Relaxed surfaces of Ti7N8 (Fmm2)

Miller indices refer to the conventional cell with roughly a = 11.9 Å, b = 16.8 Å, c = 11.9 Å. A slab's termination, or an adsorbate's site, needn't be the most stable one. Unless it was free, the lattice is the bulk crystal's, which may come from another functional.

A (010) slab (64 N and 56 Ti atoms), relaxed in r2SCAN with the first 60 atoms held:
120
Lattice="8.4166 0 0 0.0587 8.4164 0 0 0 29.7082" pbc="T T F"
N 4.28 0 11.688
N 8.348 0.07 11.688
Ti 0.11 1.839 11.688
Ti 4.158 2.009 11.688
N 6.361 2.07 11.688
N 2.148 2.166 11.688
N 0.029 4.136 11.688
N 4.244 4.202 11.688
Ti 2.042 4.262 11.688
Ti 6.438 4.273 11.688
N 2.213 6.247 11.688
N 6.294 6.283 11.688
Ti 4.199 6.404 11.688
Ti 6.635 8.319 11.688
Ti 0.043 4.243 13.714
Ti 4.213 4.233 13.706
Ti 1.969 6.493 13.679
Ti 4.232 8.403 13.714
Ti 2.075 2 13.798
Ti 6.397 2.033 13.772
N 4.221 2.094 13.772
N 0.026 2.157 13.816
N 2.117 4.242 13.782
N 6.352 4.21 13.772
N 4.218 6.329 13.782
Ti 6.461 6.355 13.798
N 6.318 8.406 13.816
N 2.175 0.017 13.918
N 8.443 6.242 13.918
N 4.23 4.216 15.79
Ti 6.351 0.011 15.885
N 2.115 2.108 15.908
Ti 4.224 2.148 15.878
N 6.322 2.109 15.921
Ti 8.42 2.066 15.885
N 0.038 4.2 15.908
Ti 2.172 4.219 15.932
Ti 6.298 4.207 15.878
N 2.143 6.318 15.895
Ti 4.241 6.274 15.932
N 6.352 6.316 15.908
Ti 0.045 6.356 15.939
Ti 2.119 8.416 15.939
N 4.276 8.408 15.908
N 8.409 0.008 16.026
N 4.205 2.034 17.899
N 6.412 4.226 17.899
N 2.114 0.002 18.044
N 6.296 0.034 18.035
Ti 2.224 2.147 18.019
N 8.397 2.121 18.035
N 2.08 4.198 18.001
Ti 2.218 6.242 18.044
Ti 6.313 6.208 18.019
N 8.458 6.303 18.044
N 4.263 6.366 18.001
Ti 4.222 0.035 18.103
Ti 8.392 0.025 18.111
Ti 6.147 2.285 18.137
Ti 8.411 4.195 18.103
N 8.407 0.01 7.224
N 4.225 0.004 7.414
N 4.231 4.215 7.445
N 8.442 4.191 7.414
Ti 2.058 0.006 7.524
N 2.117 2.113 7.458
N 6.329 2.102 7.47
N 2.148 6.313 7.466
N 6.347 6.314 7.458
Ti 8.455 6.358 7.524
Ti 0.02 2.041 7.611
Ti 4.225 2.09 7.605
Ti 2.104 4.227 7.613
Ti 6.356 4.206 7.605
Ti 4.234 6.342 7.613
Ti 6.434 8.411 7.611
N 2.164 0.017 9.395
N 8.443 6.253 9.395
Ti 2.098 2.042 9.623
N 0.033 2.15 9.55
N 4.219 2.095 9.581
Ti 6.367 2.064 9.625
N 2.118 4.249 9.568
N 6.351 4.212 9.581
N 4.211 6.329 9.568
Ti 6.419 6.333 9.623
N 6.325 8.399 9.55
Ti 4.178 0.01 9.688
Ti 4.237 4.209 9.651
Ti 8.436 4.239 9.688
Ti 2.006 6.455 9.729
Ti 2.204 0.057 20.122
Ti 6.239 0.054 20.11
Ti 8.378 2.178 20.11
Ti 2.398 4.114 20.093
N 0.091 4.201 20.129
N 4.175 4.271 20.147
Ti 4.345 6.047 20.093
Ti 8.403 6.213 20.122
N 4.274 8.355 20.129
N 0 0 20.17
N 2.1 2.081 20.169
N 6.354 2.077 20.157
N 2.187 6.274 20.169
N 6.38 6.331 20.169
Ti 6.062 2.371 22.03
Ti 8.37 0.047 22.102
Ti 2.327 2.148 22.131
Ti 0.034 4.148 22.086
Ti 6.311 6.105 22.131
Ti 2.257 6.202 22.115
Ti 4.327 8.411 22.086
N 2.093 0.011 22.225
N 6.311 0.035 22.212
N 8.396 2.106 22.212
N 2.023 4.204 22.227
N 8.449 6.324 22.225
N 4.258 6.423 22.227
N 4.194 1.942 22.467
N 6.504 4.236 22.467
